Relaxed structures: Pm-3m VRh3(110) on Pnma Na2S5(011)

6 cells of VRh3(110) on 1 of Na2S5(011), with [001] along [100]; the film is strained by +0.5% and −3.1% in the plane and +0.7% along its normal. The learned potential PET-MAD placed the film on the substrate, for up to three pairs of terminations. DFT then relaxed up to 6 Å on each side of the interface, with the rest of the substrate held and the rest of the film rigid, and the same atoms of each slab alone.

The interface (32 Na, 90 Rh, 80 S and 30 V atoms), relaxed in r2SCAN+rVV10:
232
Lattice="7.5733 0 0 0 15.488 0 0 0 48" pbc="T T F"
S 6.461 11.017 6.63
S 5.112 3.135 6.789
S 4.283 5.028 6.927
S 7.165 12.923 6.879
Na 7.294 7.17 7.465
S 7.281 9.832 8.15
S 4.23 1.876 8.15
S 6.076 13.819 8.357
S 5.203 5.985 8.526
S 1.566 6.329 9.271
Na 4.173 12.025 9.307
S 2.261 14.192 9.32
Na 7.101 4.087 9.49
Na 7.517 0.325 9.661
Na 3.789 8.106 9.743
Na 3.392 4.192 9.803
S 6.038 9.826 9.796
Na 0.378 12.16 9.771
S 5.28 2.033 9.928
S 2.232 10.205 10.767
S 1.503 2.403 10.852
S 0.343 6.545 10.932
S 3.449 14.324 10.975
S 4.847 5.177 12.149
S 3.454 11.145 12.145
S 0.32 3.408 12.21
Na 7.56 9.172 12.247
S 6.503 12.934 12.154
Na 3.783 1.382 12.284
S 1.098 5.319 12.425
S 4.098 7.104 12.401
S 7.259 14.853 12.394
S 2.7 13.05 12.454
S 6.034 0.353 13.72
S 4.098 3.968 13.653
S 5.326 8.097 13.72
S 7.262 11.713 13.653
S 2.247 0.712 14.621
S 1.539 8.456 14.621
Na 7.179 6.203 14.72
Na 4.182 13.947 14.72
Na 0 2.426 14.96
Na 3.787 10.17 14.96
Na 3.392 6.394 15.199
Na 0.395 14.138 15.199
S 5.326 4.141 15.299
S 6.034 11.885 15.299
S 1.539 4.5 16.199
S 2.247 12.245 16.199
S 3.475 0.885 16.267
S 0.311 8.629 16.267
S 0.311 5.508 17.512
S 4.867 7.31 17.495
S 3.475 13.252 17.512
S 6.493 15.054 17.495
Na 3.787 3.49 17.625
Na 0 11.234 17.625
S 7.262 1.472 17.739
S 4.098 9.216 17.739
S 1.08 7.414 17.755
S 2.707 15.158 17.755
S 4.098 6.095 18.984
S 7.262 13.839 18.984
S 6.034 2.48 19.051
S 5.326 10.224 19.051
S 2.247 2.839 19.952
S 1.539 10.583 19.952
Na 4.182 0.586 20.051
Na 7.179 8.33 20.051
Na 0 4.553 20.291
Na 3.787 12.297 20.291
Na 0.395 0.777 20.53
Na 3.392 8.521 20.53
S 5.326 6.268 20.629
S 6.034 14.012 20.629
S 1.539 6.627 21.53
S 2.247 14.371 21.53
S 3.475 3.012 21.598
S 0.311 10.756 21.598
S 6.482 1.656 22.824
S 7.265 3.569 22.806
Na 7.565 13.5 22.887
S 3.419 15.341 22.935
Na 3.617 5.648 23.039
S 0.447 7.637 22.974
S 4.939 9.373 22.979
S 2.662 1.778 23.081
S 1.213 9.561 23.061
S 4.389 11.33 23.258
S 6.159 4.844 23.969
S 7.285 0.649 24.508
S 4.206 8.139 24.48
S 5.753 12.246 24.536
Na 4.297 2.86 25.025
Na 0.443 3.34 25.407
Na 0.413 10.88 25.404
S 2.528 4.845 25.743
Na 1.047 7.047 25.92
S 5.883 7.862 25.857
S 5.914 0.877 26.024
Na 4.146 13.944 26.087
S 2.837 10.994 26.414
Na 4.916 5.484 26.458
Na 5.244 10.309 26.709
S 0.491 13.151 27.126
S 0.942 2.263 27.79
S 3.945 2.373 27.755
Rh 6.236 2.588 27.786
S 0.056 9.513 27.811
Rh 2.459 4.262 28.208
Rh 2.496 12.417 28.246
Rh 6.118 7.771 28.264
Rh 2.518 9.634 28.325
Rh 6.174 12.524 28.351
S 2.506 7.196 28.532
S 2.598 14.812 28.541
S 6.304 4.779 28.582
S 6.059 14.834 28.632
Rh 0.599 5.944 29.442
Rh 4.335 5.945 29.432
Rh 0.553 0.691 29.508
Rh 4.297 0.749 29.505
V 0.556 13.611 29.497
Rh 0.518 11.059 29.569
V 0.575 3.37 29.713
V 4.309 3.362 29.747
V 4.389 8.616 29.661
Rh 4.33 11.071 29.659
V 4.305 13.566 29.736
V 0.555 8.477 29.791
Rh 2.447 4.606 30.838
Rh 2.414 2.028 30.934
Rh 6.25 2.039 30.859
Rh 6.236 4.648 30.914
Rh 2.467 7.198 30.932
Rh 6.233 7.209 30.886
Rh 6.222 9.782 30.935
Rh 2.341 12.38 30.893
Rh 2.416 9.807 30.974
Rh 6.248 12.348 30.956
Rh 2.439 14.978 30.985
Rh 6.213 14.968 30.964
Rh 4.337 3.328 32.243
V 0.532 0.753 32.284
V 4.333 0.751 32.276
Rh 0.541 3.342 32.261
V 0.549 5.929 32.304
V 4.343 5.921 32.317
Rh 0.556 8.477 32.286
Rh 4.33 8.49 32.266
V 0.559 11.076 32.301
V 4.331 11.077 32.288
Rh 4.317 13.649 32.256
Rh 0.539 13.675 32.281
Rh 2.433 2.064 33.608
Rh 6.228 2.053 33.579
Rh 2.444 4.641 33.586
Rh 6.223 4.633 33.603
Rh 2.449 7.204 33.602
Rh 6.219 7.199 33.59
Rh 2.439 9.788 33.629
Rh 6.226 9.788 33.612
Rh 2.429 12.369 33.597
Rh 6.22 12.372 33.607
Rh 2.445 14.96 33.609
Rh 6.214 14.959 33.615
Rh 0.544 0.754 34.946
Rh 4.331 0.754 34.946
V 0.544 3.336 34.946
V 4.331 3.336 34.946
Rh 0.544 5.917 34.946
Rh 4.331 5.917 34.946
V 0.544 8.498 34.946
V 4.331 8.498 34.946
Rh 0.544 11.08 34.946
Rh 4.331 11.08 34.946
V 0.544 13.661 34.946
V 4.331 13.661 34.946
Rh 2.436 2.046 36.257
Rh 6.223 2.046 36.257
Rh 2.436 4.628 36.272
Rh 6.223 4.628 36.272
Rh 2.436 7.208 36.257
Rh 6.223 7.208 36.257
Rh 2.436 9.79 36.272
Rh 6.223 9.79 36.272
Rh 2.436 12.371 36.257
Rh 6.223 12.371 36.257
Rh 2.436 14.953 36.272
Rh 6.223 14.953 36.272
Rh 0.543 3.337 37.578
Rh 4.33 3.337 37.578
Rh 0.543 8.5 37.578
Rh 4.33 8.5 37.578
Rh 0.543 13.663 37.578
Rh 4.33 13.663 37.578
V 0.546 0.747 37.664
V 4.332 0.747 37.664
V 0.546 5.91 37.664
V 4.332 5.91 37.664
V 0.546 11.072 37.664
V 4.332 11.072 37.664
Rh 2.436 2.022 38.9
Rh 6.223 2.022 38.9
Rh 2.436 7.185 38.9
Rh 6.223 7.185 38.9
Rh 2.436 12.348 38.9
Rh 6.223 12.348 38.9
Rh 2.437 4.635 38.958
Rh 6.223 4.635 38.958
Rh 2.437 9.798 38.958
Rh 6.223 9.798 38.958
Rh 2.437 14.961 38.958
Rh 6.223 14.961 38.958
V 0.545 3.399 40.16
V 4.332 3.399 40.16
V 0.545 8.562 40.16
V 4.332 8.562 40.16
V 0.545 13.724 40.16
V 4.332 13.724 40.16
Rh 0.544 0.776 40.261
Rh 4.331 0.776 40.261
Rh 0.544 5.939 40.261
Rh 4.331 5.939 40.261
Rh 0.544 11.101 40.261
Rh 4.331 11.101 40.261
Rh 2.444 2.704 41.394
Rh 6.231 2.704 41.394
Rh 2.444 7.866 41.394
Rh 6.231 7.866 41.394
Rh 2.444 13.029 41.394
Rh 6.231 13.029 41.394

The strained slab of Pm-3m VRh3(110) alone (90 Rh and 30 V atoms), relaxed in r2SCAN+rVV10:
120
Lattice="7.5733 0 0 0 15.488 0 0 0 26.88" pbc="T T F"
Rh 2.435 4.108 6.985
Rh 2.433 9.513 6.959
Rh 2.432 12.71 6.956
Rh 6.22 2.853 7.059
Rh 6.22 8.694 7.103
Rh 6.219 14.022 7.086
Rh 0.459 0.766 8.128
Rh 4.405 0.766 8.128
Rh 0.573 5.962 8.134
Rh 4.291 5.964 8.134
V 0.675 8.515 8.247
V 4.188 8.514 8.247
Rh 0.519 11.085 8.151
Rh 4.345 11.086 8.151
V 0.623 3.322 8.273
V 4.241 3.321 8.273
V 0.667 13.668 8.258
V 4.198 13.667 8.258
Rh 6.218 4.619 9.338
Rh 2.432 2.049 9.41
Rh 6.219 12.408 9.406
Rh 2.432 14.985 9.419
Rh 6.219 2.034 9.539
Rh 2.432 4.683 9.526
Rh 2.432 7.23 9.466
Rh 6.219 7.209 9.456
Rh 2.432 9.834 9.542
Rh 6.218 9.823 9.498
Rh 2.432 12.373 9.535
Rh 6.219 14.981 9.536
V 0.497 5.936 10.749
V 4.368 5.936 10.749
V 0.491 0.764 10.781
V 4.374 0.764 10.781
Rh 0.538 3.351 10.818
Rh 4.326 3.351 10.818
Rh 0.538 8.506 10.831
Rh 4.326 8.506 10.831
V 0.498 11.088 10.784
V 4.367 11.088 10.783
Rh 0.542 13.672 10.826
Rh 4.322 13.672 10.826
Rh 2.432 2.059 12.137
Rh 6.219 4.652 12.124
Rh 2.432 7.216 12.143
Rh 6.219 7.223 12.134
Rh 6.219 12.383 12.13
Rh 6.219 2.066 12.156
Rh 2.432 4.633 12.172
Rh 2.432 9.804 12.172
Rh 6.219 9.808 12.152
Rh 2.432 12.388 12.162
Rh 2.432 14.967 12.153
Rh 6.219 14.968 12.16
Rh 0.539 0.765 13.481
Rh 4.326 0.765 13.481
V 0.539 3.347 13.481
V 4.326 3.347 13.481
Rh 0.539 5.928 13.481
Rh 4.326 5.928 13.481
V 0.539 8.509 13.481
V 4.326 8.509 13.481
Rh 0.539 11.091 13.481
Rh 4.326 11.091 13.481
V 0.539 13.672 13.481
V 4.326 13.672 13.481
Rh 2.431 2.057 14.792
Rh 6.218 2.057 14.792
Rh 2.431 4.639 14.808
Rh 6.218 4.639 14.808
Rh 2.431 7.22 14.792
Rh 6.218 7.22 14.792
Rh 2.431 9.801 14.808
Rh 6.218 9.801 14.808
Rh 2.431 12.382 14.792
Rh 6.218 12.382 14.792
Rh 2.431 14.964 14.808
Rh 6.218 14.964 14.808
Rh 0.538 3.348 16.114
Rh 4.325 3.348 16.114
Rh 0.538 8.511 16.114
Rh 4.325 8.511 16.114
Rh 0.538 13.674 16.114
Rh 4.325 13.674 16.114
V 0.541 0.758 16.199
V 4.327 0.758 16.199
V 0.541 5.921 16.199
V 4.327 5.921 16.199
V 0.541 11.083 16.199
V 4.327 11.083 16.199
Rh 2.431 2.033 17.435
Rh 6.218 2.033 17.435
Rh 2.431 7.196 17.435
Rh 6.218 7.196 17.435
Rh 2.431 12.359 17.435
Rh 6.218 12.359 17.435
Rh 2.432 4.646 17.493
Rh 6.218 4.646 17.493
Rh 2.432 9.809 17.493
Rh 6.218 9.809 17.493
Rh 2.432 14.972 17.493
Rh 6.218 14.972 17.493
V 0.54 3.41 18.696
V 4.327 3.41 18.696
V 0.54 8.573 18.696
V 4.327 8.573 18.696
V 0.54 13.735 18.696
V 4.327 13.735 18.696
Rh 0.539 0.787 18.797
Rh 4.326 0.787 18.797
Rh 0.539 5.95 18.797
Rh 4.326 5.95 18.797
Rh 0.539 11.112 18.797
Rh 4.326 11.112 18.797
Rh 2.439 2.715 19.93
Rh 6.226 2.715 19.93
Rh 2.439 7.877 19.93
Rh 6.226 7.877 19.93
Rh 2.439 13.04 19.93
Rh 6.226 13.04 19.93

The interface (32 Na, 90 Rh, 80 S and 30 V atoms), relaxed in r2SCAN+rVV10:
232
Lattice="7.5733 0 0 0 15.488 0 0 0 48" pbc="T T F"
S 6.461 11.017 6.793
S 5.112 3.135 6.952
S 7.165 12.923 7.042
S 4.283 5.028 7.09
Na 7.294 7.17 7.628
S 4.23 1.876 8.313
S 7.281 9.832 8.312
S 6.076 13.819 8.519
S 5.203 5.985 8.689
S 1.566 6.329 9.433
Na 4.173 12.025 9.47
S 2.261 14.192 9.483
Na 7.101 4.087 9.652
Na 7.517 0.325 9.823
Na 3.789 8.106 9.906
Na 0.378 12.16 9.933
Na 3.392 4.192 9.966
S 6.038 9.826 9.959
S 5.28 2.033 10.091
S 2.232 10.205 10.93
S 1.503 2.403 11.014
S 0.343 6.545 11.095
S 3.449 14.324 11.138
S 4.847 5.177 12.311
S 3.454 11.145 12.307
S 6.503 12.934 12.316
Na 3.783 1.382 12.447
S 0.32 3.408 12.373
Na 7.56 9.172 12.409
S 1.098 5.319 12.588
S 4.098 7.104 12.564
S 2.7 13.05 12.616
S 7.259 14.853 12.557
S 4.098 3.968 13.816
S 7.262 11.713 13.816
S 6.034 0.353 13.883
S 5.326 8.097 13.883
S 2.247 0.712 14.784
S 1.539 8.456 14.784
Na 7.179 6.203 14.883
Na 4.182 13.947 14.883
Na 0 2.426 15.122
Na 3.787 10.17 15.122
Na 3.392 6.394 15.362
Na 0.395 14.138 15.362
S 5.326 4.141 15.461
S 6.034 11.885 15.461
S 3.475 0.885 16.429
S 1.539 4.5 16.362
S 0.311 8.629 16.429
S 2.247 12.245 16.362
S 0.311 5.508 17.674
S 4.867 7.31 17.658
S 3.475 13.252 17.674
S 6.493 15.054 17.658
Na 3.787 3.49 17.788
Na 0 11.234 17.788
S 7.262 1.472 17.901
S 1.08 7.414 17.918
S 4.098 9.216 17.901
S 2.707 15.158 17.918
S 4.098 6.095 19.146
S 7.262 13.839 19.146
S 6.034 2.48 19.214
S 5.326 10.224 19.214
S 2.247 2.839 20.115
S 1.539 10.583 20.115
Na 4.182 0.586 20.214
Na 7.179 8.33 20.214
Na 0 4.553 20.453
Na 3.787 12.297 20.453
Na 0.395 0.777 20.693
Na 3.392 8.521 20.693
S 5.326 6.268 20.792
S 6.034 14.012 20.792
S 1.539 6.627 21.693
S 2.247 14.371 21.693
S 3.475 3.012 21.76
S 0.311 10.756 21.76
S 6.409 1.618 22.791
S 0.321 7.704 22.913
S 3.473 15.37 23.011
Na 3.707 5.63 23.086
S 4.917 9.354 23.109
S 7.187 3.478 23.164
S 1.185 9.559 23.213
Na 0.01 13.565 23.195
S 2.718 1.799 23.285
S 4.453 11.303 23.543
S 6.688 0.514 24.514
S 5.835 4.376 24.477
S 3.996 8.13 24.496
S 5.869 12.053 24.906
Na 6.572 6.924 25.193
S 2.438 4.486 25.363
Na 4.489 14.401 25.554
Na 4.417 2.407 25.749
Na 0.328 2.777 25.842
S 1.595 6.25 25.835
Na 0.367 10.35 25.858
S 2.081 12.927 26.414
Na 4.156 10.662 26.587
Na 4.004 6.572 27.008
S 2.276 1.542 27.487
S 5.933 8.665 27.507
S 2.321 8.83 27.599
S 0.939 14.217 27.626
S 6.271 1.359 27.651
S 4.2 4.022 28.374
S 0.432 6.126 28.382
S 0.121 11.433 28.371
S 4.33 13.821 28.37
V 2.112 12.793 29.022
Rh 2.282 15.389 29.168
Rh 2.252 5.052 29.347
Rh 6.054 5.103 29.311
Rh 5.98 10.211 29.339
Rh 2.207 10.327 29.342
Rh 6.023 15.315 29.348
V 2.26 2.527 29.439
V 5.99 2.554 29.447
V 2.11 7.615 29.433
V 6.085 7.608 29.455
V 6.066 12.757 29.469
Rh 0.336 3.691 30.505
Rh 4.125 6.448 30.487
Rh 4.082 1.199 30.642
Rh 0.395 14.105 30.647
Rh 0.372 1.147 30.656
Rh 4.148 3.834 30.729
Rh 0.348 8.92 30.66
Rh 4.083 8.981 30.674
Rh 4.144 11.515 30.66
Rh 4.104 14.121 30.708
Rh 0.351 6.29 30.77
Rh 0.349 11.474 30.775
Rh 2.235 2.501 32.027
Rh 6.031 2.466 31.999
Rh 2.233 7.631 32.021
Rh 6.01 7.649 32.016
V 2.256 10.223 32.035
V 5.977 10.239 31.984
Rh 2.236 12.796 32.028
Rh 6.03 12.825 31.984
V 2.235 15.385 31.99
V 6.019 15.386 31.983
V 2.248 5.067 32.069
V 6.006 5.069 32.056
Rh 4.131 1.19 33.336
Rh 0.34 3.788 33.321
Rh 4.13 6.34 33.32
Rh 4.134 11.513 33.34
Rh 0.342 14.113 33.328
Rh 0.35 1.207 33.354
Rh 4.141 3.761 33.37
Rh 0.334 6.366 33.382
Rh 0.346 8.939 33.352
Rh 4.122 8.921 33.361
Rh 0.33 11.53 33.378
Rh 4.129 14.097 33.356
V 2.235 2.483 34.683
V 6.022 2.483 34.683
Rh 2.235 5.064 34.683
Rh 6.022 5.064 34.683
V 2.235 7.646 34.683
V 6.022 7.646 34.683
Rh 2.235 10.227 34.683
Rh 6.022 10.227 34.683
V 2.235 12.809 34.683
V 6.022 12.809 34.683
Rh 2.235 15.39 34.683
Rh 6.022 15.39 34.683
Rh 0.342 1.192 36.025
Rh 4.129 1.192 36.025
Rh 0.342 3.774 36.025
Rh 4.129 3.774 36.025
Rh 0.342 6.355 36.025
Rh 4.129 6.355 36.025
Rh 0.342 8.936 36.025
Rh 4.129 8.936 36.025
Rh 0.342 11.518 36.025
Rh 4.129 11.518 36.025
Rh 0.342 14.099 36.025
Rh 4.129 14.099 36.025
Rh 2.236 2.484 37.327
Rh 6.023 2.484 37.327
Rh 2.236 7.647 37.327
Rh 6.023 7.647 37.327
Rh 2.236 12.809 37.327
Rh 6.023 12.809 37.327
V 2.239 5.064 37.379
V 6.026 5.064 37.379
V 2.239 10.226 37.379
V 6.026 10.226 37.379
V 2.239 15.389 37.379
V 6.026 15.389 37.379
Rh 0.342 1.191 38.664
Rh 4.129 1.191 38.664
Rh 0.342 3.773 38.667
Rh 4.128 3.773 38.667
Rh 0.342 6.353 38.664
Rh 4.129 6.353 38.664
Rh 0.342 8.936 38.667
Rh 4.128 8.936 38.667
Rh 0.342 11.516 38.664
Rh 4.129 11.516 38.664
Rh 0.342 14.099 38.667
Rh 4.128 14.099 38.667
Rh 2.236 5.066 39.959
Rh 6.023 5.066 39.959
Rh 2.236 10.229 39.959
Rh 6.023 10.229 39.959
Rh 2.236 15.392 39.959
Rh 6.023 15.392 39.959
V 2.239 2.482 40.095
V 6.026 2.482 40.095
V 2.239 7.645 40.095
V 6.026 7.645 40.095
V 2.239 12.808 40.095
V 6.026 12.808 40.095
Rh 0.346 1.219 41.26
Rh 4.132 1.219 41.26
Rh 0.343 3.744 41.26
Rh 4.13 3.744 41.26
Rh 0.346 6.382 41.26
Rh 4.132 6.382 41.26
Rh 0.343 8.906 41.26
Rh 4.13 8.906 41.26
Rh 0.346 11.545 41.26
Rh 4.132 11.545 41.26
Rh 0.343 14.069 41.26
Rh 4.13 14.069 41.26

The strained slab of Pm-3m VRh3(110) alone (90 Rh and 30 V atoms), relaxed in r2SCAN+rVV10:
120
Lattice="7.5733 0 0 0 15.488 0 0 0 25.6" pbc="T T F"
Rh 2.264 5.083 6.87
Rh 6.05 5.083 6.87
Rh 2.264 10.245 6.87
Rh 6.05 10.245 6.87
Rh 2.264 15.408 6.87
Rh 6.05 15.408 6.87
V 2.265 2.502 7.045
V 6.051 2.502 7.045
V 2.265 7.665 7.045
V 6.051 7.665 7.045
V 2.265 12.828 7.045
V 6.051 12.828 7.045
Rh 0.37 1.219 8.03
Rh 4.157 1.219 8.03
Rh 0.37 3.784 8.03
Rh 4.157 3.784 8.03
Rh 0.37 6.382 8.03
Rh 4.157 6.382 8.03
Rh 0.37 8.947 8.03
Rh 4.157 8.947 8.03
Rh 0.37 11.545 8.03
Rh 4.157 11.545 8.03
Rh 0.37 14.109 8.03
Rh 4.157 14.109 8.03
Rh 2.264 2.501 9.45
Rh 6.05 2.501 9.45
Rh 2.264 7.664 9.45
Rh 6.05 7.664 9.45
Rh 2.264 12.827 9.45
Rh 6.05 12.827 9.45
V 2.265 5.084 9.462
V 6.052 5.084 9.462
V 2.265 10.246 9.462
V 6.052 10.246 9.462
V 2.265 15.409 9.462
V 6.052 15.409 9.462
Rh 0.371 1.214 10.804
Rh 4.157 1.214 10.804
Rh 0.37 3.789 10.805
Rh 4.157 3.789 10.805
Rh 0.371 6.376 10.804
Rh 4.157 6.376 10.804
Rh 0.37 8.952 10.805
Rh 4.157 8.952 10.805
Rh 0.371 11.539 10.804
Rh 4.157 11.539 10.804
Rh 0.37 14.115 10.805
Rh 4.157 14.115 10.805
V 2.264 2.502 12.141
V 6.051 2.502 12.141
Rh 2.264 5.083 12.141
Rh 6.051 5.083 12.141
V 2.264 7.664 12.141
V 6.051 7.664 12.141
Rh 2.264 10.246 12.141
Rh 6.051 10.246 12.141
V 2.264 12.827 12.141
V 6.051 12.827 12.141
Rh 2.264 15.408 12.141
Rh 6.051 15.408 12.141
Rh 0.371 1.211 13.483
Rh 4.157 1.211 13.483
Rh 0.371 3.792 13.483
Rh 4.157 3.792 13.483
Rh 0.371 6.374 13.483
Rh 4.157 6.374 13.483
Rh 0.371 8.955 13.483
Rh 4.157 8.955 13.483
Rh 0.371 11.536 13.483
Rh 4.157 11.536 13.483
Rh 0.371 14.118 13.483
Rh 4.157 14.118 13.483
Rh 2.265 2.502 14.785
Rh 6.051 2.502 14.785
V 2.268 5.082 14.837
V 6.054 5.082 14.837
Rh 2.265 7.665 14.785
Rh 6.051 7.665 14.785
V 2.268 10.245 14.837
V 6.054 10.245 14.837
Rh 2.265 12.828 14.785
Rh 6.051 12.828 14.785
V 2.268 15.408 14.837
V 6.054 15.408 14.837
Rh 0.371 1.209 16.122
Rh 4.158 1.209 16.122
Rh 0.37 3.792 16.125
Rh 4.157 3.792 16.125
Rh 0.371 6.372 16.122
Rh 4.158 6.372 16.122
Rh 0.37 8.955 16.125
Rh 4.157 8.955 16.125
Rh 0.371 11.535 16.122
Rh 4.158 11.535 16.122
Rh 0.37 14.117 16.125
Rh 4.157 14.117 16.125
Rh 2.265 5.085 17.417
Rh 6.052 5.085 17.417
Rh 2.265 10.248 17.417
Rh 6.052 10.248 17.417
Rh 2.265 15.41 17.417
Rh 6.052 15.41 17.417
V 2.268 2.501 17.553
V 6.055 2.501 17.553
V 2.268 7.664 17.553
V 6.055 7.664 17.553
V 2.268 12.826 17.553
V 6.055 12.826 17.553
Rh 0.375 1.238 18.718
Rh 4.161 1.238 18.718
Rh 0.372 3.762 18.718
Rh 4.159 3.762 18.718
Rh 0.375 6.401 18.718
Rh 4.161 6.401 18.718
Rh 0.372 8.925 18.718
Rh 4.159 8.925 18.718
Rh 0.375 11.563 18.718
Rh 4.161 11.563 18.718
Rh 0.372 14.088 18.718
Rh 4.159 14.088 18.718

The interface (32 Na, 90 Rh, 80 S and 30 V atoms), relaxed in r2SCAN+rVV10:
232
Lattice="7.5733 0 0 0 15.488 0 0 0 48" pbc="T T F"
S 6.461 11.017 6.74
S 5.112 3.135 6.899
S 4.283 5.028 7.037
S 7.165 12.923 6.989
Na 7.294 7.17 7.575
S 4.23 1.876 8.26
S 7.281 9.832 8.26
S 6.076 13.819 8.467
S 5.203 5.985 8.636
S 1.566 6.329 9.381
Na 4.173 12.025 9.418
S 2.261 14.192 9.43
Na 7.101 4.087 9.6
Na 7.517 0.325 9.771
Na 3.392 4.192 9.913
Na 3.789 8.106 9.853
S 6.038 9.826 9.906
Na 0.378 12.16 9.881
S 5.28 2.033 10.038
S 2.232 10.205 10.877
S 1.503 2.403 10.962
S 0.343 6.545 11.042
S 3.449 14.324 11.085
S 0.32 3.408 12.32
S 4.847 5.177 12.259
S 3.454 11.145 12.255
S 6.503 12.934 12.264
Na 3.783 1.382 12.394
Na 7.56 9.172 12.357
S 1.098 5.319 12.535
S 4.098 7.104 12.511
S 7.259 14.853 12.504
S 2.7 13.05 12.564
S 6.034 0.353 13.83
S 4.098 3.968 13.763
S 5.326 8.097 13.83
S 7.262 11.713 13.763
S 2.247 0.712 14.731
S 1.539 8.456 14.731
Na 7.179 6.203 14.83
Na 4.182 13.947 14.83
Na 0 2.426 15.07
Na 3.787 10.17 15.07
Na 3.392 6.394 15.309
Na 0.395 14.138 15.309
S 5.326 4.141 15.408
S 6.034 11.885 15.408
S 1.539 4.5 16.309
S 2.247 12.245 16.309
S 3.475 0.885 16.377
S 0.311 8.629 16.377
S 0.311 5.508 17.622
S 4.867 7.31 17.605
S 3.475 13.252 17.622
S 6.493 15.054 17.605
Na 3.787 3.49 17.735
Na 0 11.234 17.735
S 7.262 1.472 17.849
S 4.098 9.216 17.849
S 1.08 7.414 17.865
S 2.707 15.158 17.865
S 4.098 6.095 19.094
S 7.262 13.839 19.094
S 6.034 2.48 19.161
S 5.326 10.224 19.161
S 2.247 2.839 20.062
S 1.539 10.583 20.062
Na 4.182 0.586 20.161
Na 7.179 8.33 20.161
Na 0 4.553 20.401
Na 3.787 12.297 20.401
Na 0.395 0.777 20.64
Na 3.392 8.521 20.64
S 5.326 6.268 20.739
S 6.034 14.012 20.739
S 1.539 6.627 21.64
S 2.247 14.371 21.64
S 3.475 3.012 21.707
S 0.311 10.756 21.707
S 6.321 1.679 22.777
S 0.274 7.605 22.944
S 3.506 15.366 22.914
Na 3.853 5.603 22.971
S 7.014 3.588 23.109
Na 7.535 13.467 23.065
S 2.785 1.794 23.219
S 1.029 9.521 23.224
S 4.449 10.847 23.247
S 4.834 8.929 23.891
S 6.751 0.485 24.428
S 5.827 4.436 24.6
S 5.418 12.087 24.56
S 1.653 12.183 24.945
S 2.194 5.072 25.046
Na 0.864 2.491 25.094
Na 3.627 14.064 25.329
S 3.629 8.72 25.578
Na 7.467 6.511 25.734
Na 7.243 10.317 25.781
S 0.319 13.332 26.031
Na 5.147 2.01 26.128
S 2.933 3.793 26.477
Na 3.354 11.247 27.007
Na 3.23 6.472 27.203
S 5.104 8.783 27.426
S 1.391 8.667 27.499
S 5.225 13.965 27.543
S 1.097 3.563 27.587
S 1.621 13.882 27.582
S 3.261 1.14 28.431
S 6.809 6.038 28.437
S 6.992 11.306 28.476
Rh 5.095 7.44 29.346
Rh 1.335 2.255 29.392
Rh 1.191 4.883 29.426
Rh 1.254 7.41 29.407
Rh 1.248 10.017 29.37
Rh 5.12 10.032 29.377
Rh 1.275 12.573 29.415
Rh 5.12 12.614 29.384
Rh 1.327 15.203 29.419
Rh 5.036 15.227 29.396
Rh 5.034 2.29 29.487
Rh 5.069 4.851 29.464
V 3.177 11.3 30.514
V 6.927 0.979 30.556
V 3.18 6.182 30.572
Rh 3.167 8.732 30.727
V 3.202 0.979 30.776
Rh 6.953 3.509 30.801
Rh 3.146 3.628 30.791
V 6.912 6.133 30.763
Rh 6.976 8.728 30.824
V 6.938 11.324 30.773
Rh 3.182 13.849 30.794
Rh 6.973 13.945 30.782
Rh 5.061 7.431 32.029
Rh 5.056 10.022 32.032
Rh 1.283 2.272 32.069
Rh 5.055 2.278 32.099
Rh 1.263 4.859 32.073
Rh 5.052 4.854 32.088
Rh 1.284 7.438 32.071
Rh 1.289 10.027 32.06
Rh 1.277 12.599 32.074
Rh 5.08 12.601 32.06
Rh 1.288 15.184 32.068
Rh 5.061 15.185 32.068
V 3.153 3.558 33.35
V 3.165 8.731 33.341
V 6.962 8.733 33.329
V 3.168 13.896 33.348
V 6.968 13.882 33.338
Rh 3.169 0.98 33.428
Rh 6.956 0.983 33.401
V 6.968 3.571 33.357
Rh 3.172 6.152 33.397
Rh 6.955 6.152 33.425
Rh 3.178 11.305 33.392
Rh 6.957 11.311 33.431
Rh 1.277 2.275 34.726
Rh 5.064 2.275 34.726
Rh 1.277 4.856 34.726
Rh 5.064 4.856 34.726
Rh 1.277 7.438 34.726
Rh 5.064 7.438 34.726
Rh 1.277 10.019 34.726
Rh 5.064 10.019 34.726
Rh 1.277 12.6 34.726
Rh 5.064 12.6 34.726
Rh 1.277 15.182 34.726
Rh 5.064 15.182 34.726
V 3.17 0.984 36.068
V 6.957 0.984 36.068
Rh 3.17 3.565 36.068
Rh 6.957 3.565 36.068
V 3.17 6.147 36.068
V 6.957 6.147 36.068
Rh 3.17 8.728 36.068
Rh 6.957 8.728 36.068
V 3.17 11.31 36.068
V 6.957 11.31 36.068
Rh 3.17 13.891 36.068
Rh 6.957 13.891 36.068
Rh 1.276 2.276 37.4
Rh 5.063 2.276 37.4
Rh 1.276 4.854 37.402
Rh 5.063 4.854 37.402
Rh 1.276 7.438 37.4
Rh 5.063 7.438 37.4
Rh 1.276 10.016 37.402
Rh 5.063 10.016 37.402
Rh 1.276 12.601 37.4
Rh 5.063 12.601 37.4
Rh 1.276 15.179 37.402
Rh 5.063 15.179 37.402
Rh 3.17 0.983 38.737
Rh 6.956 0.983 38.737
V 3.17 3.568 38.737
V 6.957 3.568 38.737
Rh 3.17 6.146 38.737
Rh 6.956 6.146 38.737
V 3.17 8.73 38.737
V 6.957 8.73 38.737
Rh 3.17 11.309 38.737
Rh 6.956 11.309 38.737
V 3.17 13.893 38.737
V 6.957 13.893 38.737
Rh 1.276 2.27 40.131
Rh 5.062 2.27 40.131
Rh 1.277 4.863 40.137
Rh 5.063 4.863 40.137
Rh 1.276 7.432 40.131
Rh 5.062 7.432 40.131
Rh 1.277 10.025 40.137
Rh 5.063 10.025 40.137
Rh 1.276 12.595 40.131
Rh 5.062 12.595 40.131
Rh 1.277 15.188 40.137
Rh 5.063 15.188 40.137
V 3.17 0.986 41.181
V 6.957 0.986 41.181
V 3.17 6.149 41.181
V 6.957 6.149 41.181
V 3.17 11.311 41.181
V 6.957 11.311 41.181
Rh 3.17 3.562 41.326
Rh 6.957 3.562 41.326
Rh 3.17 8.725 41.326
Rh 6.957 8.725 41.326
Rh 3.17 13.888 41.326
Rh 6.957 13.888 41.326
